Relaxed structures: F-43m GaSb(110) on Fm-3m CaSe(100)

2 cells of GaSb(110) on 3 of CaSe(100), with [1-10] along [011]; the film is strained by +2.8% and −3.1% in the plane and −0.4% along its normal. The learned potential PET-MAD placed the film on the substrate, for up to three pairs of terminations. DFT then relaxed up to 6 Å on each side of the interface, with the rest of the substrate held and the rest of the film rigid, and the same atoms of each slab alone.

The interface (21 Ca, 22 Ga, 22 Sb and 21 Se atoms), relaxed in r2SCAN+rVV10:
86
Lattice="4.1864 0 0 0 12.5591 0 0 0 56" pbc="T T F"
Se 2.094 2.092 6.699
Se 2.094 6.279 6.699
Se 2.094 10.465 6.699
Ca 0.001 -0.001 6.811
Ca 0.001 4.185 6.811
Ca 0.001 8.372 6.811
Se 4.185 -0.001 9.705
Ca 2.094 2.093 9.664
Se 4.185 4.186 9.705
Ca 2.094 6.279 9.664
Se 4.185 8.372 9.705
Ca 2.094 10.466 9.664
Ca 0 0 12.643
Se 2.093 2.093 12.643
Ca 0 4.186 12.643
Se 2.093 6.279 12.643
Ca 0 8.373 12.643
Se 2.093 10.466 12.643
Se 0 0 15.603
Ca 2.093 2.093 15.603
Se 0 4.186 15.603
Ca 2.093 6.279 15.603
Se 0 8.373 15.603
Ca 2.093 10.466 15.603
Ca 0 0 18.563
Se 2.093 2.093 18.563
Ca 0 4.186 18.563
Se 2.093 6.279 18.563
Ca 0 8.373 18.563
Se 2.093 10.466 18.563
Ca 2.095 2.1 21.475
Se 0.002 4.202 21.453
Ca 2.095 6.274 21.526
Se 0.002 8.423 21.543
Ca 2.095 10.492 21.538
Se 0.002 12.526 21.563
Se 2.097 2.155 24.3
Ca 0.004 4.195 24.367
Se 2.096 6.242 24.448
Ca 0.003 8.278 24.455
Ca 0.004 0.176 24.564
Se 2.098 10.584 24.898
Sb 0.008 2.202 27.4
Sb 0.01 8.423 27.521
Ga 2.103 9.971 27.489
Ga 2.101 3.562 28.107
Sb 2.105 11.771 29.531
Ga 0.011 0.799 29.683
Sb 2.104 5.537 29.787
Ga 0.011 7.124 29.757
Sb 0.011 2.33 31.846
Ga 2.103 10.284 31.772
Ga 2.104 3.915 31.885
Sb 0.01 8.68 31.874
Ga 0.011 0.813 33.997
Sb 2.103 5.499 33.997
Ga 0.011 7.093 33.997
Sb 2.103 11.779 33.997
Sb 0.01 2.36 36.148
Ga 2.104 3.953 36.148
Sb 0.01 8.639 36.148
Ga 2.104 10.232 36.148
Ga 0.011 0.813 38.299
Sb 2.103 5.499 38.299
Ga 0.011 7.093 38.299
Sb 2.103 11.779 38.299
Sb 0.01 2.36 40.45
Ga 2.104 3.953 40.45
Sb 0.01 8.639 40.45
Ga 2.104 10.232 40.45
Ga 0.011 0.813 42.602
Sb 2.103 5.499 42.602
Ga 0.011 7.093 42.602
Sb 2.103 11.779 42.602
Ga 2.106 3.939 44.736
Ga 2.106 10.218 44.736
Sb 0.012 2.337 44.77
Sb 0.012 8.616 44.77
Sb 2.103 5.518 46.868
Sb 2.103 11.797 46.868
Ga 0.013 0.846 46.999
Ga 0.013 7.126 46.999
Ga 2.1 3.493 48.519
Ga 2.1 9.772 48.519
Sb 0.006 2.166 49.319
Sb 0.006 8.446 49.319

The strained slab of F-43m GaSb(110) alone (22 Ga and 22 Sb atoms), relaxed in r2SCAN+rVV10:
44
Lattice="4.1864 0 0 0 12.5591 0 0 0 35.84" pbc="T T F"
Sb 0.009 2.176 6.899
Sb 0.009 8.456 6.899
Ga 2.102 3.503 7.694
Ga 2.102 9.784 7.694
Ga 0.011 0.859 9.225
Ga 0.011 7.138 9.225
Sb 2.104 5.535 9.342
Sb 2.104 11.814 9.342
Sb 0.01 2.35 11.443
Sb 0.01 8.629 11.443
Ga 2.104 3.951 11.483
Ga 2.103 10.23 11.483
Ga 0.011 0.823 13.618
Sb 2.103 5.51 13.618
Ga 0.011 7.103 13.618
Sb 2.103 11.789 13.618
Sb 0.01 2.37 15.769
Ga 2.104 3.963 15.769
Sb 0.01 8.649 15.769
Ga 2.104 10.242 15.769
Ga 0.011 0.823 17.92
Sb 2.103 5.51 17.92
Ga 0.011 7.103 17.92
Sb 2.103 11.789 17.92
Sb 0.01 2.37 20.072
Ga 2.104 3.963 20.072
Sb 0.01 8.649 20.072
Ga 2.104 10.242 20.072
Ga 0.011 0.823 22.223
Sb 2.103 5.51 22.223
Ga 0.011 7.103 22.223
Sb 2.103 11.789 22.223
Sb 0.012 2.347 24.392
Ga 2.106 3.949 24.357
Sb 0.012 8.626 24.392
Ga 2.106 10.228 24.357
Sb 2.104 5.528 26.49
Sb 2.104 11.807 26.49
Ga 0.014 0.856 26.62
Ga 0.014 7.136 26.62
Ga 2.1 3.503 28.14
Ga 2.1 9.782 28.14
Sb 0.007 2.177 28.94
Sb 0.007 8.456 28.94
